Relaxed point defects in YSiBeN3 (Cc)

Each is one defect in a periodic cell, named by the atoms that it adds and removes. Nearby atoms may have rearranged, and its site needn't be the most stable one. Unless it was free, the lattice is the bulk crystal's, which may come from another functional.

One N vacancy (Be12N35Si12Y12, charge +3), loosely relaxed in r2SCAN:
71
Lattice="-0.0027 0 -9.5867 5.4558 7.8363 -4.7677 5.4558 -7.8363 -4.7677" pbc="T T T"
Be 8.642 -0.726 -16.567
N 7.863 1.898 -14.951
N 7.751 -3.324 -14.923
N 8.813 -0.731 -14.931
N 5.902 -1.201 -14.531
N 5.818 3.766 -14.503
N 5.824 -6.126 -14.439
Si 7.577 -1.716 -14.262
Si 7.545 3.478 -14.269
Be 8.59 0.678 -14.16
N 8.819 0.727 -12.555
N 7.737 -1.882 -12.528
N 7.796 3.338 -12.548
Y 5.314 -6.172 -12.28
Y 5.468 -1.117 -12.137
N 5.913 1.228 -12.136
Y 5.413 3.817 -12.094
N 5.822 6.145 -12.117
N 5.785 -3.88 -12.018
Si 7.59 1.729 -11.89
Si 7.501 -3.468 -11.835
Be 3.062 -3.23 -11.814
Be 8.653 -0.733 -11.785
Be 2.945 1.909 -11.726
N 3.139 -3.205 -10.187
N 8.783 -0.746 -10.151
N 7.818 1.866 -10.166
N 7.733 -3.348 -10.105
N 1.961 -0.692 -10.117
N 3.233 1.799 -10.133
N 5.883 -1.231 -9.731
Y 5.45 1.273 -9.722
N 5.829 3.771 -9.707
Y 5.33 6.083 -9.698
Y 5.303 -3.506 -9.639
Si 7.574 -1.726 -9.46
Si 7.552 3.439 -9.482
Be 2.917 -1.812 -9.363
Be 8.597 0.673 -9.381
Si 1.937 0.912 -9.448
Be 3.029 3.265 -9.375
N 3.27 -1.776 -7.759
N 8.778 0.703 -7.763
N 7.812 3.337 -7.759
N 7.734 -1.876 -7.729
N 2.002 0.717 -7.698
N 3.18 3.272 -7.74
N 5.823 -3.945 -7.32
Y 5.464 -1.101 -7.292
N 5.915 1.245 -7.317
Y 5.401 3.809 -7.295
N 5.788 6.141 -7.323
Si 7.515 -3.471 -7.068
Si 1.908 -0.928 -7.118
Si 7.603 1.737 -7.095
Y 5.283 -6.195 -7.009
Be 3.073 -3.246 -7.011
Be 2.947 1.854 -6.984
N 3.202 -3.273 -5.38
N 1.995 -0.757 -5.339
N 3.24 1.801 -5.337
Y 5.4 -3.696 -4.868
Y 5.55 1.304 -4.933
Y 5.323 6.138 -4.884
Be 3.033 3.277 -4.559
Be 2.948 -1.919 -4.549
Si 2.378 0.647 -4.544
N 3.234 -1.727 -2.963
N 3.215 3.279 -2.953
N 1.93 0.752 -2.932
Si 1.858 -0.942 -2.262

One N vacancy (Be12N35Si12Y12, charge +1), loosely relaxed in r2SCAN:
71
Lattice="-0.0027 0 -9.5867 5.4558 7.8363 -4.7677 5.4558 -7.8363 -4.7677" pbc="T T T"
Be 8.612 -0.714 -16.552
N 7.727 -3.334 -14.917
N 8.776 -0.736 -14.92
N 7.767 1.878 -14.923
N 5.823 -6.235 -14.474
N 5.875 -1.224 -14.523
N 5.813 3.845 -14.508
Si 7.549 -1.726 -14.256
Si 7.519 3.468 -14.253
Be 8.575 0.688 -14.149
N 7.724 -1.879 -12.521
N 8.785 0.736 -12.531
N 7.742 3.337 -12.524
Y 5.379 -6.275 -12.172
N 5.815 -3.938 -12.062
Y 5.444 -1.164 -12.125
N 5.885 1.207 -12.125
Y 5.409 3.879 -12.093
N 5.833 6.224 -12.123
Si 7.554 1.729 -11.865
Si 7.509 -3.474 -11.844
Be 3.059 -3.264 -11.79
Be 8.613 -0.714 -11.766
Be 2.997 1.882 -11.767
N 3.186 -3.273 -10.161
N 7.736 -3.334 -10.114
N 2.072 -0.713 -10.128
N 8.764 -0.733 -10.133
N 3.253 1.825 -10.148
N 7.756 1.874 -10.133
Y 5.358 -3.685 -9.665
N 5.866 -1.252 -9.726
Y 5.438 1.256 -9.716
N 5.823 3.86 -9.712
Y 5.387 6.232 -9.697
Si 7.553 -1.726 -9.458
Si 1.975 0.898 -9.473
Si 7.526 3.463 -9.462
Be 2.981 -1.856 -9.362
Be 8.597 0.698 -9.364
Be 3.053 3.277 -9.383
N 3.213 3.298 -7.754
N 7.724 -1.876 -7.722
N 3.27 -1.817 -7.749
N 2.093 0.717 -7.727
N 8.768 0.724 -7.737
N 7.747 3.334 -7.731
N 5.826 -3.95 -7.312
Y 5.44 -1.153 -7.293
N 5.881 1.222 -7.323
Y 5.403 3.885 -7.306
N 5.824 6.224 -7.321
Y 5.375 -6.282 -7.165
Si 7.513 -3.477 -7.065
Si 1.961 -0.908 -7.087
Si 7.558 1.727 -7.069
Be 3.07 -3.271 -6.992
Be 2.995 1.877 -6.969
N 3.217 -3.293 -5.361
N 2.095 -0.736 -5.336
N 3.233 1.819 -5.346
Y 5.398 -3.817 -4.879
Y 5.428 1.267 -4.918
Y 5.376 6.253 -4.899
Si 1.941 0.884 -4.69
Be 3.009 -1.873 -4.565
Be 3.043 3.273 -4.581
N 3.264 -1.804 -2.95
N 3.229 3.301 -2.96
N 2.052 0.733 -2.932
Si 1.949 -0.904 -2.292

One N vacancy (Be12N35Si12Y12, charge +2, atomic moments summing to 0.4 μB), loosely relaxed in r2SCAN:
71
Lattice="-0.0027 0 -9.5867 5.4558 7.8363 -4.7677 5.4558 -7.8363 -4.7677" pbc="T T T"
Be 8.635 -0.72 -16.56
N 7.743 -3.327 -14.921
N 8.799 -0.732 -14.926
N 7.81 1.883 -14.936
N 5.821 -6.168 -14.463
N 5.891 -1.209 -14.524
N 5.812 3.803 -14.503
Si 7.567 -1.717 -14.261
Si 7.528 3.467 -14.26
Be 8.585 0.683 -14.153
N 7.736 -1.877 -12.527
N 8.809 0.732 -12.542
N 7.767 3.337 -12.534
Y 5.352 -6.207 -12.234
Y 5.453 -1.149 -12.129
N 5.904 1.211 -12.131
Y 5.407 3.828 -12.088
N 5.828 6.169 -12.117
N 5.796 -3.893 -12.044
Si 7.577 1.727 -11.878
Si 7.505 -3.466 -11.842
Be 3.057 -3.25 -11.8
Be 8.638 -0.722 -11.777
Be 2.974 1.893 -11.744
N 3.164 -3.244 -10.17
N 7.739 -3.334 -10.113
N 2.012 -0.702 -10.12
N 8.779 -0.736 -10.143
N 3.241 1.807 -10.137
N 7.786 1.869 -10.149
Y 5.335 -3.6 -9.654
N 5.873 -1.256 -9.726
Y 5.445 1.265 -9.723
N 5.821 3.806 -9.705
Y 5.349 6.138 -9.696
Si 7.568 -1.721 -9.462
Si 1.948 0.907 -9.458
Si 7.536 3.449 -9.472
Be 2.946 -1.836 -9.361
Be 8.604 0.688 -9.374
Be 3.04 3.27 -9.381
N 3.268 -1.794 -7.752
N 8.778 0.714 -7.75
N 7.737 -1.873 -7.729
N 2.045 0.714 -7.71
N 3.194 3.286 -7.75
N 7.778 3.332 -7.744
N 5.824 -3.929 -7.313
Y 5.452 -1.134 -7.291
N 5.898 1.23 -7.319
Y 5.397 3.836 -7.298
N 5.813 6.177 -7.321
Y 5.329 -6.217 -7.097
Si 7.518 -3.47 -7.068
Si 1.929 -0.922 -7.103
Si 7.581 1.728 -7.081
Be 3.066 -3.257 -6.999
Be 2.967 1.869 -6.979
N 3.206 -3.28 -5.368
N 2.038 -0.751 -5.335
N 3.243 1.817 -5.346
Y 5.395 -3.741 -4.876
Y 5.492 1.294 -4.925
Y 5.347 6.188 -4.89
Be 2.979 -1.893 -4.552
Si 2.132 0.787 -4.63
Be 3.04 3.283 -4.574
N 3.253 -1.773 -2.952
N 3.218 3.286 -2.96
N 2 0.735 -2.924
Si 1.91 -0.931 -2.274

One Y vacancy (Be12N36Si12Y11, charge -3), loosely relaxed in r2SCAN:
71
Lattice="-0.0027 0 -9.5867 5.4558 7.8363 -4.7677 5.4558 -7.8363 -4.7677" pbc="T T T"
Be 8.414 -0.722 -16.539
N 7.449 -3.358 -14.88
N 8.686 -0.812 -14.925
N 7.72 1.879 -14.903
N 5.911 -6.648 -14.628
N 5.827 -0.953 -14.502
N 5.874 3.975 -14.53
Si 7.385 -1.711 -14.258
Si 7.537 3.491 -14.252
Be 8.509 0.653 -14.161
N 7.632 -1.821 -12.517
N 8.685 0.715 -12.524
N 7.734 3.353 -12.517
N 5.751 -3.773 -12.14
Y 5.376 -1.155 -12.084
N 5.823 1.34 -12.101
Y 5.445 4.022 -12.107
N 5.982 6.259 -12.123
Si 7.417 -3.407 -11.86
Si 7.508 1.762 -11.86
Be 3.168 -3.336 -11.789
Be 3.074 1.959 -11.779
Be 8.502 -0.699 -11.729
N 3.336 -3.393 -10.15
N 2.361 -0.772 -10.151
N 3.235 1.95 -10.159
N 7.528 -3.326 -10.102
N 8.699 -0.797 -10.104
N 7.734 1.896 -10.128
Y 5.37 -4.445 -9.937
Y 5.449 6.616 -9.819
N 5.834 -0.956 -9.715
Y 5.391 1.356 -9.684
N 5.871 3.998 -9.716
N 5.835 -6.679 -9.581
Si 2.114 0.832 -9.477
Si 7.532 3.503 -9.458
Be 3.21 -1.953 -9.378
Si 7.387 -1.711 -9.435
Be 2.965 3.358 -9.368
Be 8.456 0.653 -9.326
N 8.53 0.639 -7.752
N 2.474 0.66 -7.801
N 3.362 -1.926 -7.748
N 7.497 -1.917 -7.689
N 3.191 3.421 -7.746
N 7.727 3.355 -7.722
N 5.775 -4.241 -7.382
Y 5.422 -6.532 -7.307
Y 5.361 -0.995 -7.293
N 5.769 1.412 -7.281
Y 5.419 4.094 -7.302
N 5.88 6.461 -7.32
Si 7.325 -3.541 -7.057
Si 2.129 -0.893 -7.121
Si 7.496 1.754 -7.057
Be 3.231 -3.361 -6.989
Be 3.023 1.949 -6.999
N 2.352 -0.74 -5.384
N 3.168 1.953 -5.359
N 3.343 -3.386 -5.339
Y 5.372 1.368 -4.883
Y 5.444 6.668 -4.796
Y 5.336 -4.407 -4.716
Si 2.074 0.83 -4.681
Be 3.167 -1.935 -4.602
Be 2.969 3.368 -4.559
N 3.284 -1.903 -2.974
N 2.367 0.701 -2.956
N 3.222 3.42 -2.941
Si 2.093 -0.894 -2.286

One Y vacancy (Be12N36Si12Y11, charge -2, atomic moments summing to 0.7 μB), loosely relaxed in r2SCAN:
71
Lattice="-0.0027 0 -9.5867 5.4558 7.8363 -4.7677 5.4558 -7.8363 -4.7677" pbc="T T T"
Be 8.47 -0.754 -16.518
N 7.524 -3.347 -14.888
N 8.697 -0.773 -14.923
N 7.702 1.886 -14.896
N 5.867 -6.605 -14.621
N 5.836 -1.031 -14.501
N 5.858 3.996 -14.544
Si 7.428 -1.714 -14.25
Be 8.527 0.679 -14.151
Si 7.513 3.504 -14.247
N 7.697 -1.825 -12.52
N 8.697 0.74 -12.52
N 7.7 3.353 -12.511
N 5.782 -3.728 -12.143
Y 5.385 -1.229 -12.085
N 5.819 1.297 -12.103
Y 5.424 4.028 -12.092
N 5.935 6.276 -12.118
Si 7.461 -3.408 -11.863
Si 7.491 1.756 -11.861
Be 3.129 -3.328 -11.777
Be 3.078 1.942 -11.777
Be 8.535 -0.683 -11.739
N 3.229 1.932 -10.157
N 3.318 -3.387 -10.148
N 7.595 -3.328 -10.11
N 2.321 -0.759 -10.147
N 8.711 -0.77 -10.108
N 7.708 1.892 -10.122
Y 5.397 -4.367 -9.93
Y 5.441 6.622 -9.796
N 5.839 -1.028 -9.717
Y 5.373 1.281 -9.695
N 5.855 4.008 -9.707
N 5.834 -6.62 -9.583
Si 7.421 -1.718 -9.452
Si 2.075 0.85 -9.47
Si 7.508 3.5 -9.457
Be 3.172 -1.944 -9.379
Be 8.512 0.685 -9.394
Be 3.008 3.348 -9.373
N 8.501 0.641 -7.76
N 2.416 0.675 -7.794
N 3.31 -1.922 -7.75
N 7.58 -1.899 -7.705
N 7.705 3.344 -7.714
N 3.217 3.4 -7.748
N 5.788 -4.137 -7.363
Y 5.422 -6.475 -7.31
Y 5.361 -1.14 -7.291
N 5.827 1.252 -7.31
Y 5.395 4.148 -7.319
N 5.858 6.466 -7.323
Si 7.382 -3.525 -7.057
Si 2.091 -0.879 -7.117
Be 3.172 -3.351 -6.98
Si 7.456 1.783 -7.023
Be 3.003 1.939 -6.995
N 2.317 -0.736 -5.377
N 3.204 1.929 -5.361
N 3.321 -3.389 -5.335
Y 5.372 1.289 -4.864
Y 5.45 6.618 -4.814
Y 5.372 -4.323 -4.732
Si 2.068 0.846 -4.683
Be 3.129 -1.936 -4.598
Be 3.019 3.353 -4.571
N 3.259 -1.903 -2.97
N 2.336 0.709 -2.954
N 3.234 3.398 -2.949
Si 2.075 -0.882 -2.287

One Be vacancy (Be11N36Si12Y12, charge -2), loosely relaxed in r2SCAN:
71
Lattice="-0.0027 0 -9.5867 5.4558 7.8363 -4.7677 5.4558 -7.8363 -4.7677" pbc="T T T"
N 8.832 0.862 -17.08
Be 8.505 -0.61 -16.516
N 7.752 -3.386 -14.925
N 8.6 -0.696 -14.867
N 7.425 1.909 -14.876
N 5.983 -6.416 -14.543
N 5.775 -1.468 -14.525
N 5.81 4.35 -14.517
Si 7.34 3.538 -14.268
Si 7.482 -1.81 -14.247
Be 8.376 0.757 -14.119
N 7.698 -1.922 -12.526
N 8.679 0.83 -12.499
N 7.479 3.344 -12.532
N 5.823 0.851 -12.215
Y 5.448 -6.426 -12.145
N 5.869 -4.033 -12.142
Y 5.379 -1.401 -12.088
Y 5.394 4.274 -12.055
N 5.853 6.634 -12.085
Si 7.532 -3.526 -11.851
Si 7.324 1.714 -11.855
Be 2.939 -3.373 -11.775
Be 8.488 -0.668 -11.761
Be 3.249 1.908 -11.785
N 3.227 -3.427 -10.163
N 8.747 -0.876 -10.22
N 2.372 -0.702 -10.167
N 3.414 1.895 -10.153
N 7.197 2.038 -10.189
N 7.697 -3.431 -10.112
N 5.925 -6.432 -9.708
Y 5.43 -4.028 -9.71
N 5.838 -1.447 -9.716
Y 5.44 0.913 -9.653
N 5.802 4.476 -9.656
Y 5.379 6.706 -9.705
Si 7.567 -1.791 -9.479
Si 2.182 0.905 -9.505
Si 7.293 3.556 -9.457
Be 3.048 -1.973 -9.399
Be 3.208 3.323 -9.387
N 3.209 -1.958 -7.764
N 2.382 0.734 -7.776
N 7.785 -1.896 -7.728
N 7.426 3.336 -7.702
N 3.332 3.355 -7.749
Y 5.432 -6.467 -7.294
N 5.905 -4.019 -7.335
Y 5.424 -1.423 -7.32
N 5.885 0.854 -7.323
Y 5.337 4.365 -7.267
N 5.84 6.714 -7.306
Si 7.58 -3.51 -7.074
Si 2.1 -0.837 -7.092
Si 7.431 1.685 -7.071
Be 2.958 -3.376 -6.974
Be 3.207 1.911 -6.996
N 3.213 -3.437 -5.354
N 2.342 -0.698 -5.363
N 3.362 1.882 -5.367
Y 5.414 -4.009 -4.934
Y 5.377 0.931 -4.93
Y 5.337 6.739 -4.859
Si 2.137 0.907 -4.692
Be 3.035 -1.974 -4.605
Be 3.199 3.314 -4.598
N 3.177 -1.955 -2.979
N 2.361 0.761 -2.966
N 3.366 3.352 -2.963
Si 2.092 -0.819 -2.298

One Be vacancy (Be11N36Si12Y12, charge -1, atomic moments summing to 0.7 μB), loosely relaxed in r2SCAN:
71
Lattice="-0.0027 0 -9.5867 5.4558 7.8363 -4.7677 5.4558 -7.8363 -4.7677" pbc="T T T"
N 8.76 0.798 -17.091
Be 8.482 -0.695 -16.519
N 7.751 -3.372 -14.918
N 8.625 -0.681 -14.888
N 7.485 1.898 -14.907
N 5.962 -6.417 -14.521
N 5.794 -1.429 -14.512
N 5.813 4.298 -14.526
Si 7.368 3.536 -14.274
Si 7.496 -1.792 -14.245
Be 8.402 0.753 -14.109
N 7.719 -1.905 -12.519
N 8.69 0.818 -12.494
N 7.496 3.336 -12.538
N 5.824 0.879 -12.199
Y 5.519 -6.411 -12.135
N 5.877 -4.035 -12.142
Y 5.38 -1.393 -12.086
Y 5.397 4.248 -12.059
N 5.839 6.629 -12.096
Si 7.541 -3.516 -11.852
Be 2.954 -3.364 -11.778
Si 7.346 1.714 -11.85
Be 3.226 1.912 -11.788
Be 8.501 -0.654 -11.734
N 3.241 -3.419 -10.169
N 8.741 -0.832 -10.163
N 2.363 -0.701 -10.169
N 3.39 1.899 -10.156
N 7.238 2.019 -10.174
N 7.707 -3.409 -10.114
N 5.913 -6.434 -9.73
Y 5.434 -4.017 -9.708
N 5.831 -1.43 -9.706
Y 5.419 0.926 -9.685
N 5.808 4.442 -9.668
Y 5.399 6.678 -9.7
Si 7.551 -1.783 -9.468
Si 2.167 0.902 -9.503
Si 7.317 3.555 -9.472
Be 3.061 -1.965 -9.405
Be 3.199 3.327 -9.385
N 3.204 -1.954 -7.771
N 2.357 0.74 -7.767
N 7.746 -1.908 -7.722
N 7.453 3.336 -7.714
N 3.334 3.357 -7.75
Y 5.434 -6.466 -7.283
N 5.891 -4.03 -7.333
Y 5.401 -1.41 -7.299
N 5.832 0.9 -7.334
Y 5.347 4.34 -7.286
N 5.835 6.687 -7.306
Si 7.56 -3.519 -7.063
Si 2.089 -0.843 -7.095
Si 7.344 1.715 -7.077
Be 2.97 -3.376 -6.983
Be 3.216 1.912 -6.996
N 3.224 -3.426 -5.363
N 2.333 -0.702 -5.368
N 3.353 1.885 -5.364
Y 5.419 -4.004 -4.938
Y 5.372 0.961 -4.902
Y 5.38 6.69 -4.876
Si 2.127 0.904 -4.696
Be 3.041 -1.968 -4.608
Be 3.193 3.32 -4.596
N 3.184 -1.948 -2.982
N 2.34 0.762 -2.969
N 3.354 3.359 -2.961
Si 2.088 -0.823 -2.301

One Be vacancy (Be11N36Si12Y12, charge -3, atomic moments summing to 0.7 μB), loosely relaxed in r2SCAN:
71
Lattice="-0.0027 0 -9.5867 5.4558 7.8363 -4.7677 5.4558 -7.8363 -4.7677" pbc="T T T"
N 8.831 0.871 -17.077
Be 8.505 -0.599 -16.516
N 7.766 -3.387 -14.925
N 8.596 -0.687 -14.867
N 7.412 1.906 -14.873
N 5.989 -6.43 -14.544
N 5.786 -1.461 -14.522
N 5.798 4.346 -14.518
Si 7.323 3.536 -14.267
Si 7.488 -1.812 -14.247
Be 8.365 0.763 -14.113
N 7.716 -1.92 -12.528
N 8.674 0.837 -12.497
N 7.458 3.35 -12.528
N 5.815 0.849 -12.213
Y 5.462 -6.4 -12.143
N 5.872 -4.002 -12.149
Y 5.377 -1.447 -12.089
Y 5.385 4.324 -12.071
N 5.855 6.64 -12.084
Si 7.536 -3.523 -11.851
Si 7.307 1.716 -11.856
Be 2.924 -3.376 -11.77
Be 8.486 -0.658 -11.762
Be 3.266 1.905 -11.784
N 3.216 -3.433 -10.161
N 8.738 -0.862 -10.22
N 2.382 -0.703 -10.165
N 7.191 2.032 -10.185
N 7.714 -3.433 -10.113
N 3.416 1.892 -10.149
N 5.933 -6.449 -9.719
Y 5.432 -4.046 -9.724
N 5.848 -1.448 -9.713
Y 5.43 0.872 -9.661
N 5.795 4.475 -9.665
Y 5.381 6.737 -9.692
Si 7.573 -1.794 -9.48
Si 2.185 0.901 -9.497
Si 7.28 3.554 -9.459
Be 3.039 -1.982 -9.397
Be 3.222 3.323 -9.386
N 3.198 -1.965 -7.762
N 2.397 0.734 -7.769
N 7.803 -1.894 -7.728
N 7.414 3.339 -7.7
N 3.337 3.357 -7.746
N 5.91 -3.998 -7.352
Y 5.44 -6.437 -7.301
Y 5.42 -1.472 -7.315
N 5.883 0.85 -7.332
Y 5.338 4.399 -7.267
N 5.84 6.704 -7.305
Si 7.581 -3.507 -7.072
Si 2.099 -0.832 -7.09
Si 7.418 1.684 -7.073
Be 2.943 -3.38 -6.969
Be 3.225 1.91 -6.993
N 3.203 -3.441 -5.353
N 2.354 -0.701 -5.362
N 3.368 1.878 -5.362
Y 5.417 -4.038 -4.94
Y 5.372 0.881 -4.941
Y 5.343 6.788 -4.866
Si 2.141 0.902 -4.688
Be 3.03 -1.984 -4.601
Be 3.213 3.312 -4.596
N 3.166 -1.96 -2.975
N 2.369 0.761 -2.963
N 3.368 3.353 -2.959
Si 2.087 -0.816 -2.293

One Si vacancy (Be12N36Si11Y12, charge -4), loosely relaxed in r2SCAN:
71
Lattice="-0.0027 0 -9.5867 5.4558 7.8363 -4.7677 5.4558 -7.8363 -4.7677" pbc="T T T"
Be 8.541 -0.674 -16.555
N 7.7 -3.364 -14.935
N 8.677 -0.724 -14.916
N 7.616 1.86 -14.885
N 5.813 4.045 -14.55
N 5.823 -1.277 -14.526
Y 5.527 6.471 -14.365
Si 7.493 -1.764 -14.27
Si 7.428 3.475 -14.232
Be 8.505 0.706 -14.131
N 7.719 -1.874 -12.536
N 8.743 0.765 -12.511
N 7.572 3.327 -12.489
Y 5.529 -6.404 -12.262
N 5.897 1.033 -12.209
N 5.87 -3.97 -12.147
Y 5.39 -1.293 -12.108
N 5.828 6.46 -12.062
Si 7.532 -3.486 -11.892
Si 7.469 1.702 -11.845
Be 3.14 1.933 -11.776
Y 5.258 3.735 -11.803
Be 3.036 -3.351 -11.728
Be 8.577 -0.691 -11.741
N 3.857 2.217 -10.399
N 7.74 -3.327 -10.165
N 2.17 -0.903 -10.163
N 3.29 -3.453 -10.105
N 8.739 -0.71 -10.125
N 7.509 1.912 -10.107
N 5.875 -6.386 -9.679
Y 5.455 -4.075 -9.705
N 5.837 -1.352 -9.745
Y 5.431 6.56 -9.741
Y 5.405 1.007 -9.635
N 5.906 4.301 -9.605
Si 7.54 -1.725 -9.479
Be 3.036 -1.956 -9.379
Be 8.888 0.887 -9.414
Be 3.177 3.264 -9.434
Si 7.444 3.513 -9.426
N 3.301 3.355 -7.778
N 3.217 -1.894 -7.737
N 7.7 -1.869 -7.733
N 8.75 0.751 -7.691
N 7.61 3.316 -7.684
N 2.16 0.784 -7.615
N 5.786 6.57 -7.36
N 5.824 -3.94 -7.336
Y 5.378 -1.332 -7.296
N 5.871 1.03 -7.297
Y 5.391 4.186 -7.306
Y 5.444 -6.534 -7.181
Si 7.492 -3.479 -7.087
Si 2.036 -0.8 -7.088
Si 7.488 1.681 -7.056
Be 2.962 -3.312 -6.969
Be 3.075 1.903 -6.998
N 3.224 -3.364 -5.357
N 2.266 -0.724 -5.312
N 3.317 1.887 -5.349
N 5.049 -6.213 -4.962
Y 5.348 -4.014 -4.956
Y 5.408 1.128 -4.942
Si 2.076 0.901 -4.683
Be 3.021 -1.943 -4.569
Be 3.135 3.339 -4.647
N 3.189 3.362 -3.053
N 3.23 -1.936 -2.958
N 2.292 0.73 -2.928
Si 2.043 -0.88 -2.242

One Si vacancy (Be12N36Si11Y12, charge -3, atomic moments summing to 0.7 μB), loosely relaxed in r2SCAN:
71
Lattice="-0.0027 0 -9.5867 5.4558 7.8363 -4.7677 5.4558 -7.8363 -4.7677" pbc="T T T"
Be 8.52 -0.677 -16.555
N 7.7 -3.365 -14.942
N 8.673 -0.724 -14.919
N 7.605 1.862 -14.885
N 5.819 -1.275 -14.527
N 5.804 4.054 -14.547
Si 7.491 -1.766 -14.274
Si 7.418 3.477 -14.231
Be 8.496 0.706 -14.133
N 7.714 -1.88 -12.539
N 8.745 0.759 -12.514
N 7.572 3.32 -12.489
Y 5.472 -6.435 -12.264
N 5.874 -4.004 -12.15
N 5.895 1.033 -12.201
Y 5.396 -1.295 -12.11
N 5.826 6.544 -12.085
Si 7.529 -3.491 -11.894
Si 7.472 1.697 -11.848
Be 3.138 1.942 -11.772
Y 5.255 3.71 -11.785
Be 3.023 -3.343 -11.734
Be 8.565 -0.693 -11.741
N 3.861 2.214 -10.394
N 7.733 -3.329 -10.169
N 3.27 -3.442 -10.114
N 2.186 -0.848 -10.107
N 8.721 -0.708 -10.122
N 7.51 1.919 -10.11
N 5.872 -6.414 -9.711
Y 5.446 -4.065 -9.721
N 5.82 -1.361 -9.748
Y 5.42 6.582 -9.737
Y 5.417 0.994 -9.639
N 5.918 4.331 -9.615
Si 7.523 -1.731 -9.481
Be 3.046 -1.962 -9.374
Be 8.87 0.886 -9.413
Be 3.19 3.283 -9.446
Si 7.449 3.523 -9.428
N 3.316 3.369 -7.791
N 3.223 -1.936 -7.739
N 7.691 -1.875 -7.736
N 8.728 0.755 -7.689
N 7.602 3.319 -7.687
N 2.282 0.75 -7.596
N 5.824 -3.974 -7.34
Y 5.383 -1.349 -7.292
N 5.845 1.037 -7.292
Y 5.404 4.196 -7.315
N 5.801 6.576 -7.321
Y 5.432 -6.519 -7.174
Si 7.487 -3.488 -7.093
Si 2.049 -0.874 -7.094
Si 7.465 1.689 -7.053
Be 2.986 -3.348 -6.961
Be 3.182 1.938 -7.025
N 3.296 1.89 -5.371
N 3.24 -3.36 -5.346
N 2.281 -0.709 -5.337
N 5.063 -6.235 -4.935
Y 5.363 -4.018 -4.942
Y 5.405 1.13 -4.929
Y 5.484 6.444 -4.8
Si 2.07 0.906 -4.678
Be 3.133 3.347 -4.654
Be 3.031 -1.934 -4.565
N 3.197 3.361 -3.059
N 3.216 -1.912 -2.94
N 2.285 0.746 -2.926
Si 2.047 -0.848 -2.212

One interstitial N atom (Be12N37Si12Y12, charge +1, atomic moments summing to 1.4 μB), loosely relaxed in r2SCAN:
73
Lattice="-0.0027 0 -9.5867 5.4558 7.8363 -4.7677 5.4558 -7.8363 -4.7677" pbc="T T T"
Be 8.593 -0.705 -16.531
N 7.693 -3.324 -14.883
N 8.765 -0.731 -14.898
N 7.699 1.856 -14.904
N 5.864 -6.888 -14.604
N 5.865 -1.199 -14.504
N 5.819 3.9 -14.49
Si 7.54 -1.709 -14.23
Si 7.506 3.45 -14.242
Be 8.559 0.698 -14.132
N 7.714 -1.862 -12.494
N 8.739 0.742 -12.504
N 7.705 3.33 -12.509
N 5.83 -3.946 -12.074
Y 5.438 -1.139 -12.052
N 5.837 1.214 -12.101
Y 5.384 3.923 -12.088
N 5.82 6.272 -12.099
Y 5.347 -6.294 -11.956
Si 7.51 -3.464 -11.837
Be 3.075 -3.305 -11.773
Si 7.508 1.732 -11.842
Be 2.995 1.887 -11.765
Be 8.587 -0.691 -11.727
N 3.251 -3.367 -10.143
N 7.743 -3.313 -10.106
N 2.259 -0.814 -10.144
N 8.772 -0.707 -10.099
N 3.2 1.853 -10.131
N 7.651 1.876 -10.104
N 5.823 -6.251 -9.689
Y 5.428 -3.84 -9.668
N 5.878 -1.207 -9.705
Y 5.424 1.272 -9.685
N 5.769 3.892 -9.689
Y 5.376 6.278 -9.66
Si 7.556 -1.707 -9.439
Si 2.186 0.718 -9.437
Be 3.025 3.301 -9.354
Si 7.464 3.474 -9.446
Be 3.075 -1.959 -9.346
Be 8.587 0.748 -9.342
N 7.722 -1.87 -7.702
N 3.264 -1.834 -7.726
N 2.116 0.718 -7.722
N 8.746 0.738 -7.701
N 3.219 3.314 -7.739
N 7.702 3.335 -7.715
Y 5.357 -6.238 -7.39
N 5.798 -3.896 -7.274
Y 5.44 -1.162 -7.323
N 5.843 1.216 -7.317
Y 5.389 3.902 -7.269
N 5.87 6.245 -7.304
Si 1.963 -0.922 -7.06
Si 7.514 1.725 -7.052
Si 7.487 -3.463 -7.029
Be 3.041 -3.287 -6.986
Be 3.018 1.902 -6.951
N 3.13 -3.279 -5.366
N 2.089 -0.703 -5.323
N 3.239 1.847 -5.336
N 5.064 -5.913 -4.872
Y 5.413 1.234 -4.891
Y 5.403 6.286 -4.911
Y 5.294 -3.597 -4.823
Si 1.977 0.905 -4.663
Be 2.959 -1.868 -4.569
Be 3.056 3.297 -4.568
N 3.298 -1.858 -2.973
N 2.115 0.711 -2.921
N 3.2 3.315 -2.937
Si 2.015 -0.924 -2.302
